Relaxed structures: I41/a CaWO4(112) on P-3m1 BaMg2P2(0001)

2 cells of CaWO4(112) on 6 of BaMg2P2(0001), with [1-10] along [1-100]; the film is strained by +2.0% and −3.1% in the plane and +0.9% along its normal. The learned potential PET-MAD placed the film on the substrate, for up to three pairs of terminations. DFT then relaxed up to 6 Å on each side of the interface, with the rest of the substrate held and the rest of the film rigid, and the same atoms of each slab alone.

The interface (18 Ba, 24 Ca, 36 Mg, 96 O, 36 P and 24 W atoms), relaxed in r2SCAN+rVV10:
234
Lattice="0 7.5345 0 -13.0501 0 0 0 0 56" pbc="T T F"
Mg -10.881 1.257 7.478
Mg -6.531 1.257 7.478
Mg -2.181 1.257 7.478
Mg -8.706 5.025 7.478
Mg -4.356 5.025 7.478
Mg -0.006 5.025 7.478
P -8.704 2.511 8.03
P -4.354 2.511 8.03
P -0.004 2.511 8.03
P -10.879 6.279 8.03
P -6.529 6.279 8.03
P -2.179 6.279 8.03
Ba -13.049 0.003 10.211
Ba -8.699 0.003 10.211
Ba -4.349 0.003 10.211
Ba -10.874 3.77 10.211
Ba -6.524 3.77 10.211
Ba -2.174 3.77 10.211
P -10.875 1.256 12.296
P -6.525 1.256 12.296
P -2.175 1.256 12.296
P -8.7 5.023 12.296
P -4.35 5.023 12.296
P 0 5.023 12.296
Mg -8.7 2.511 13.055
Mg -4.35 2.511 13.055
Mg 0 2.511 13.055
Mg -10.875 6.279 13.055
Mg -6.525 6.279 13.055
Mg -2.175 6.279 13.055
Mg -10.875 1.256 14.912
Mg -6.525 1.256 14.912
Mg -2.175 1.256 14.912
Mg -8.7 5.023 14.912
Mg -4.35 5.023 14.912
Mg 0 5.023 14.912
P -8.7 2.511 15.671
P -4.35 2.511 15.671
P 0 2.511 15.671
P -10.875 6.279 15.671
P -6.525 6.279 15.671
P -2.175 6.279 15.671
Ba -8.7 0 17.773
Ba -4.35 0 17.773
Ba 0 0 17.773
Ba -10.875 3.767 17.773
Ba -6.525 3.767 17.773
Ba -2.175 3.767 17.773
P -10.875 1.256 19.875
P -6.525 1.256 19.875
P -2.175 1.256 19.875
P -8.7 5.023 19.875
P -4.35 5.023 19.875
P 0 5.023 19.875
Mg -8.7 2.511 20.633
Mg -4.35 2.511 20.633
Mg 0 2.511 20.633
Mg -10.875 6.279 20.633
Mg -6.525 6.279 20.633
Mg -2.175 6.279 20.633
Mg -10.875 1.256 22.491
Mg -6.525 1.256 22.491
Mg -2.175 1.256 22.491
Mg -8.7 5.023 22.491
Mg -4.35 5.023 22.491
Mg 0 5.023 22.491
P -8.7 2.511 23.25
P -4.35 2.511 23.25
P 0 2.511 23.25
P -10.875 6.279 23.25
P -6.525 6.279 23.25
P -2.175 6.279 23.25
Ba -10.931 3.721 25.327
Ba -8.648 7.521 25.344
Ba -0.027 7.479 25.261
Ba -6.519 3.828 25.44
Ba -2.157 3.836 25.386
Ba -4.361 7.529 25.357
P -10.901 1.139 27.138
P -2.127 1.287 27.11
P -6.543 1.321 27.393
P -0.042 4.915 27.821
P -4.281 5.152 27.792
Mg -4.294 2.529 27.989
Mg -10.947 6.276 28.031
Mg -13.017 2.3 28.121
Mg -8.805 2.412 28.153
Mg -2.093 6.528 28.213
P -8.65 5.093 28.308
Mg -6.418 6.475 28.39
O -9.976 2.423 29.738
O -3.664 2.211 29.779
O -13.017 1.893 30.171
O -1.93 7.339 30.275
O -6.077 6.651 30.57
O -6.247 2.178 30.714
O -12.38 6.554 30.748
O -8.529 0.447 30.75
Ca -0.395 4.264 31.016
W -0.424 0.396 31.059
Ca -6.967 4.352 31.092
Ca -3.83 6.243 31.182
W -6.872 0.616 31.288
Ca -10.144 6.31 31.29
W -10.219 2.508 31.442
W -3.861 2.471 31.47
O -11.259 3.98 31.586
O -4.68 4.1 31.6
O -2.156 2.804 31.92
O -10.925 0.928 32.014
O -4.376 0.803 32.071
O -8.61 2.957 32.088
O -1.738 5.765 32.446
O -8.192 5.843 32.513
O -0.532 0.742 32.817
O -6.949 0.738 33.075
O -10.877 5.798 33.506
O -4.357 5.837 33.536
O -0.077 3.962 33.635
O -6.573 4.013 33.673
O -4.066 2.748 33.894
O -10.588 2.764 33.967
Ca -1.726 2.339 34.242
W -1.781 6.086 34.213
Ca -11.56 0.483 34.264
Ca -4.988 0.476 34.344
Ca -8.242 2.38 34.325
W -11.5 4.291 34.272
W -4.937 4.304 34.274
W -8.275 6.13 34.287
O -2.656 0.077 34.545
O -9.224 0.087 34.567
O -0.173 6.399 34.926
O -2.45 4.625 35.035
O -6.688 6.434 35.036
O -8.94 4.651 35.067
O -12.843 1.992 35.608
O -6.318 1.992 35.608
O -11.548 4.528 36.046
O -5.023 4.528 36.046
O -8.942 1.952 36.585
O -2.417 1.952 36.585
O -11.117 0.122 36.688
O -4.593 0.122 36.688
O -8.642 6.453 37.101
O -2.117 6.453 37.101
W -9.524 0.45 37.397
W -2.999 0.45 37.397
W -12.901 2.308 37.37
W -6.376 2.308 37.37
Ca -9.584 4.207 37.393
Ca -3.059 4.207 37.393
Ca -12.842 6.083 37.374
Ca -6.317 6.083 37.374
O -7.259 3.838 37.667
O -0.734 3.838 37.667
O -11.304 2.63 38.074
O -4.779 2.63 38.074
O -6.956 0.804 38.182
O -0.431 0.804 38.182
O -10.88 5.76 38.722
O -4.355 5.76 38.722
O -9.585 0.761 39.16
O -3.06 0.761 39.16
O -6.979 5.719 39.699
O -0.454 5.719 39.699
O -9.155 3.889 39.802
O -2.63 3.889 39.802
O -6.679 2.686 40.214
O -0.154 2.686 40.214
Ca -7.621 0.44 40.506
Ca -1.096 0.44 40.506
Ca -10.879 2.316 40.488
Ca -4.354 2.316 40.488
W -7.561 4.218 40.51
W -1.036 4.218 40.51
W -10.938 6.075 40.484
W -4.413 6.075 40.484
O -11.821 0.071 40.781
O -5.296 0.071 40.781
O -9.342 6.397 41.188
O -2.817 6.397 41.188
O -11.518 4.572 41.296
O -4.993 4.572 41.296
O -8.917 1.992 41.835
O -2.392 1.992 41.835
O -7.623 4.528 42.274
O -1.098 4.528 42.274
O -11.54 1.891 42.824
O -5.015 1.891 42.824
O -7.26 0.117 42.925
O -0.735 0.117 42.925
O -11.261 6.451 43.38
O -4.736 6.451 43.38
W -12.185 0.425 43.639
W -5.66 0.425 43.639
W -9.017 2.263 43.591
W -2.492 2.263 43.591
Ca -8.939 6.017 43.624
Ca -2.414 6.017 43.624
Ca -12.223 4.199 43.673
Ca -5.698 4.199 43.673
O -9.923 3.771 43.89
O -3.398 3.771 43.89
O -7.421 2.624 44.295
O -0.896 2.624 44.295
O -9.582 0.758 44.398
O -3.057 0.758 44.398
O -6.999 5.769 44.962
O -0.474 5.769 44.962
O -12.238 0.795 45.391
O -5.713 0.795 45.391
O -9.602 5.616 45.97
O -3.077 5.616 45.97
O -11.849 3.707 46.069
O -5.324 3.707 46.069
Ca -10.225 0.21 46.58
Ca -3.7 0.21 46.58
Ca -7.135 2.322 46.616
Ca -0.61 2.322 46.616
O -9.393 2.494 46.569
O -2.868 2.494 46.569
W -7.095 6.032 46.748
W -0.57 6.032 46.748
W -10.244 4.092 46.788
W -3.719 4.092 46.788
O -7.982 0.028 47.16
O -1.457 0.028 47.16
O -11.999 6.387 47.34
O -5.474 6.387 47.34
O -7.668 4.516 47.501
O -1.143 4.516 47.501
O -10.494 4.275 48.469
O -3.969 4.275 48.469

The strained slab of I41/a CaWO4(112) alone (24 Ca, 96 O and 24 W atoms), relaxed in r2SCAN+rVV10:
144
Lattice="0 7.5345 0 -13.0501 0 0 0 0 33.6" pbc="T T F"
O -10.01 2.268 7.301
O -3.488 2.267 7.301
O -12.826 1.99 8.255
O -6.298 1.993 8.258
O -1.989 0.149 8.415
O -8.513 0.153 8.416
O -12.517 6.502 8.588
O -5.992 6.502 8.589
W -6.889 0.487 9.014
W -0.366 0.485 9.012
W -10.251 2.423 8.986
W -3.728 2.423 8.985
Ca -6.84 4.199 9.128
Ca -0.316 4.196 9.127
O -11.109 4.019 9.212
O -4.583 4.02 9.212
Ca -10.274 6.304 9.156
Ca -3.749 6.303 9.156
O -8.637 2.811 9.691
O -2.114 2.809 9.69
O -10.89 0.892 9.792
O -4.366 0.891 9.793
O -8.25 5.738 10.352
O -1.725 5.737 10.351
O -6.977 0.743 10.8
O -0.453 0.742 10.798
O -10.893 5.775 11.348
O -4.367 5.775 11.348
O -6.548 3.911 11.454
O -0.023 3.91 11.453
O -10.565 2.755 11.837
O -4.041 2.754 11.836
Ca -11.549 0.504 12.124
Ca -5.023 0.504 12.125
Ca -8.267 2.325 12.08
Ca -1.743 2.324 12.079
W -11.468 4.266 12.148
W -4.942 4.266 12.148
W -8.305 6.099 12.108
W -1.781 6.098 12.107
O -9.226 0.075 12.383
O -2.7 0.075 12.383
O -6.698 6.394 12.816
O -0.173 6.393 12.816
O -8.964 4.632 12.917
O -2.439 4.631 12.917
O -12.865 1.994 13.468
O -6.34 1.994 13.468
O -11.57 4.53 13.907
O -5.045 4.53 13.907
O -8.964 1.954 14.445
O -2.439 1.954 14.445
O -11.14 0.123 14.549
O -4.615 0.123 14.549
O -8.664 6.455 14.961
O -2.139 6.455 14.961
W -12.923 2.309 15.23
W -6.398 2.309 15.23
Ca -12.864 6.085 15.234
Ca -6.339 6.085 15.234
W -9.546 0.452 15.257
W -3.021 0.452 15.257
Ca -9.606 4.209 15.253
Ca -3.081 4.209 15.253
O -7.281 3.84 15.528
O -0.756 3.84 15.528
O -11.326 2.632 15.934
O -4.801 2.632 15.934
O -6.978 0.806 16.042
O -0.453 0.806 16.042
O -10.902 5.761 16.582
O -4.377 5.761 16.582
O -9.608 0.762 17.02
O -3.083 0.762 17.02
O -7.001 5.721 17.559
O -0.476 5.721 17.559
O -9.177 3.89 17.662
O -2.652 3.89 17.662
O -6.701 2.688 18.074
O -0.176 2.688 18.074
Ca -10.901 2.318 18.348
Ca -4.376 2.318 18.348
W -10.96 6.077 18.344
W -4.435 6.077 18.344
Ca -7.643 0.442 18.366
Ca -1.118 0.442 18.366
W -7.584 4.219 18.37
W -1.059 4.219 18.37
O -11.843 0.073 18.641
O -5.318 0.073 18.641
O -9.364 6.399 19.048
O -2.839 6.399 19.048
O -11.54 4.573 19.156
O -5.015 4.573 19.156
O -8.939 1.994 19.695
O -2.414 1.994 19.695
O -7.645 4.53 20.134
O -1.12 4.53 20.134
O -11.562 1.893 20.684
O -5.037 1.893 20.684
O -7.282 0.119 20.785
O -0.757 0.119 20.785
O -11.284 6.452 21.24
O -4.758 6.452 21.24
W -12.207 0.427 21.499
W -5.682 0.427 21.499
W -9.039 2.264 21.451
W -2.514 2.264 21.451
Ca -12.245 4.201 21.533
Ca -5.72 4.201 21.533
Ca -8.961 6.019 21.484
Ca -2.436 6.019 21.484
O -9.945 3.772 21.75
O -3.421 3.772 21.75
O -7.444 2.626 22.155
O -0.918 2.626 22.155
O -9.604 0.76 22.258
O -3.079 0.76 22.258
O -7.021 5.771 22.822
O -0.496 5.771 22.822
O -12.26 0.797 23.251
O -5.735 0.797 23.251
O -9.624 5.617 23.83
O -3.099 5.617 23.83
O -11.871 3.708 23.929
O -5.346 3.708 23.929
Ca -10.247 0.211 24.44
Ca -3.722 0.211 24.44
O -9.415 2.495 24.429
O -2.89 2.495 24.429
Ca -7.157 2.323 24.476
Ca -0.632 2.323 24.476
W -10.266 4.093 24.648
W -3.741 4.093 24.648
W -7.117 6.034 24.608
W -0.592 6.034 24.608
O -8.004 0.029 25.02
O -1.479 0.029 25.02
O -12.021 6.388 25.2
O -5.496 6.388 25.2
O -7.69 4.518 25.361
O -1.165 4.518 25.361
O -10.516 4.277 26.329
O -3.991 4.277 26.329
